Relaxed crystal structures

Li2TlLuO4 (P21/m), relaxed in r2SCAN:
{"group": "P2_1/m", "cell": {"a": 11.028, "b": 3.305, "c": 5.258, "beta": 90.21}, "sites": [["Lu", "2e", 0.137, 0.25, 0.0496], ["Tl", "2e", 0.6411, 0.25, 0.4425], ["Li", "2e", 0.9289, 0.25, 0.4064], ["Li", "2e", 0.4308, 0.25, 0.1078], ["O", "2e", 0.796, 0.25, 0.1777], ["O", "2e", 0.2878, 0.25, 0.3119], ["O", "2e", 0.9745, 0.25, 0.7604], ["O", "2e", 0.4745, 0.25, 0.7533]]}

Li2TlLuO4 (Pmc21), relaxed in r2SCAN:
{"group": "Pmc2_1", "cell": {"a": 3.3, "b": 5.272, "c": 11.028}, "sites": [["Lu", "2a", 0, 0.8047, 0.137], ["Tl", "2b", 0.5, 0.693, 0.8577], ["Li", "2a", 0, 0.1489, 0.9305], ["Li", "2b", 0.5, 0.351, 0.0688], ["O", "2a", 0, 0.9399, 0.7896], ["O", "2b", 0.5, 0.5742, 0.2042], ["O", "2a", 0, 0.5033, 0.9777], ["O", "2b", 0.5, 0.9986, 0.0302]]}
